Relaxed structures: Pm-3m PrCd(111) on R-3m PtCoO2(0001)

1 cell of PrCd(111) on 4 of PtCoO2(0001), with [1-10] along [1-210]; the film is strained by +3.4% and +3.4% in the plane and −2.6% along its normal. The learned potential PET-MAD placed the film on the substrate, for up to three pairs of terminations. DFT then relaxed up to 6 Å on each side of the interface, with the rest of the substrate held and the rest of the film rigid, and the same atoms of each slab alone.

The interface (6 Cd, 8 Co, 16 O, 6 Pr and 8 Pt atoms), relaxed in r2SCAN+rVV10:
44
Lattice="5.6307 0 0 -2.8154 4.8763 0 0 0 38.4" pbc="T T F"
O 1.41 0.813 7.518
O 4.225 0.813 7.518
O 0.002 3.251 7.518
O 2.818 3.251 7.518
Co 0.002 1.625 8.388
Co 2.817 1.625 8.388
Co -1.406 4.063 8.388
Co 1.409 4.063 8.388
O -1.406 2.436 9.384
O 1.409 2.436 9.384
O -2.814 4.874 9.384
O 0.002 4.874 9.384
Pt 1.407 2.437 11.355
Pt 4.223 2.437 11.355
Pt 0 4.875 11.355
Pt 2.815 4.875 11.355
O 5.63 0 13.353
O 1.406 2.437 13.353
O 4.222 2.438 13.354
O -0.002 4.876 13.353
Co 1.406 0.812 14.322
Co 4.221 0.801 14.329
Co 0.009 3.256 14.329
Co 2.803 3.257 14.329
O 0.004 1.622 15.272
O 2.809 1.623 15.273
O -1.41 4.068 15.273
O 1.406 4.064 15.291
Pt -0.044 1.65 17.431
Pt 2.856 1.663 17.438
Pt -1.42 4.008 17.438
Pt 1.396 4.07 17.93
Pr 1.405 0.813 19.573
Cd -1.407 2.436 19.735
Pr 1.404 4.064 20.836
Cd 1.402 0.814 22.589
Pr 4.222 2.437 23.209
Cd 1.39 4.072 24.491
Pr 1.39 0.821 25.573
Cd 4.201 2.451 26.72
Pr 1.384 4.07 27.719
Cd 1.385 0.817 29.084
Pr 4.204 2.44 29.96
Cd 1.395 4.067 30.822

The strained slab of Pm-3m PrCd(111) alone (6 Cd and 6 Pr atoms), relaxed in r2SCAN+rVV10:
12
Lattice="5.6307 0 0 -2.8154 4.8763 0 0 0 25.6" pbc="T T F"
Pr 1.37 0.838 7.056
Cd 4.183 2.466 7.822
Pr 1.404 4.069 9.04
Cd 1.408 0.814 10.186
Pr 4.223 2.437 11.16
Cd 1.388 4.068 12.301
Pr 1.388 0.817 13.383
Cd 4.199 2.447 14.53
Pr 1.382 4.066 15.529
Cd 1.383 0.814 16.894
Pr 4.202 2.437 17.77
Cd 1.393 4.064 18.632

The interface (6 Cd, 8 Co, 16 O, 6 Pr and 8 Pt atoms), relaxed in r2SCAN+rVV10:
44
Lattice="5.6307 0 0 -2.8154 4.8763 0 0 0 38.4" pbc="T T F"
O 1.41 0.813 7.438
O 4.225 0.813 7.438
O 0.002 3.251 7.438
O 2.818 3.251 7.438
Co 0.002 1.625 8.308
Co 2.817 1.625 8.308
Co -1.406 4.063 8.308
Co 1.409 4.063 8.308
O -1.406 2.436 9.304
O 1.409 2.436 9.304
O -2.814 4.874 9.304
O 0.002 4.874 9.304
Pt 1.407 2.437 11.275
Pt 4.223 2.437 11.275
Pt 0 4.875 11.275
Pt 2.815 4.875 11.275
O 2.814 0.003 13.275
O 5.629 0 13.272
O 1.409 2.437 13.275
O 4.219 2.436 13.275
Co -0.002 3.251 14.239
Co 1.409 0.815 14.253
Co 4.218 0.815 14.253
Co 2.813 3.247 14.253
O -0.002 1.617 15.186
O 2.814 1.625 15.232
O -1.418 4.069 15.186
O 1.414 4.068 15.186
Pt 0.001 1.642 17.375
Pt -1.413 4.066 17.369
Pt 1.394 4.055 17.374
Pt 2.82 1.623 17.651
Cd -0.014 3.261 19.51
Pr 5.619 0.009 19.702
Cd 2.805 1.633 20.524
Pr -0.002 3.249 22.523
Cd 5.614 0.006 23.477
Pr 2.808 1.626 24.519
Cd -0.008 3.251 25.601
Pr 2.805 4.873 26.751
Cd 2.804 1.628 27.801
Pr -0.013 3.245 28.947
Cd 2.801 4.869 30.061
Pr 2.8 1.614 30.94

The strained slab of Pm-3m PrCd(111) alone (6 Cd and 6 Pr atoms), relaxed in r2SCAN+rVV10:
12
Lattice="5.6307 0 0 -2.8154 4.8763 0 0 0 25.6" pbc="T T F"
Cd -0.007 3.248 7.031
Pr 5.613 0.002 7.909
Cd 2.801 1.625 8.764
Pr -0.008 3.245 10.088
Cd 2.805 4.872 11.128
Pr 2.806 1.617 12.209
Cd -0.009 3.242 13.291
Pr 2.803 4.864 14.441
Cd 2.802 1.619 15.491
Pr -0.015 3.236 16.637
Cd 2.8 4.86 17.751
Pr 2.799 1.605 18.63

The interface (6 Cd, 8 Co, 16 O, 6 Pr and 8 Pt atoms), relaxed in r2SCAN+rVV10:
44
Lattice="5.6307 0 0 -2.8154 4.8763 0 0 0 38.4" pbc="T T F"
Pt 0.004 0.025 7.371
Pt 2.819 0.025 7.371
Pt -1.404 2.463 7.371
Pt 1.412 2.463 7.371
O 0.002 0.003 9.478
O 2.817 0.003 9.478
O -1.406 2.441 9.478
O 1.41 2.441 9.478
Co 1.409 0.815 10.414
Co 4.224 0.815 10.414
Co 0.001 3.253 10.414
Co 2.817 3.253 10.414
O 0.002 1.627 11.375
O 2.817 1.627 11.375
O -1.406 4.066 11.375
O 1.409 4.066 11.375
Pt 0.001 1.627 13.37
Pt 2.817 1.626 13.369
Pt -1.406 4.066 13.369
Pt 1.409 4.066 13.369
O 0.002 1.627 15.363
O 2.817 1.624 15.367
O -1.403 4.067 15.366
O 1.406 4.067 15.367
Co 2.816 0.002 16.34
Co 1.423 2.449 16.325
Co 4.209 2.449 16.325
Co 2.816 4.862 16.325
O 1.416 0.811 17.326
O 4.218 0.811 17.326
O 0.001 3.26 17.326
O 2.816 3.253 17.315
Pr 0.002 1.628 18.951
Cd 2.817 0.003 20.449
Pr 2.814 3.256 21.446
Cd 0.007 1.627 22.407
Pr 0.011 4.876 23.587
Cd 2.829 3.248 24.62
Pr 0.014 1.623 25.703
Cd 0.008 4.873 26.849
Pr 2.828 3.243 27.848
Cd 0.015 1.618 29.213
Pr 0.019 4.87 30.09
Cd 2.836 3.251 30.951
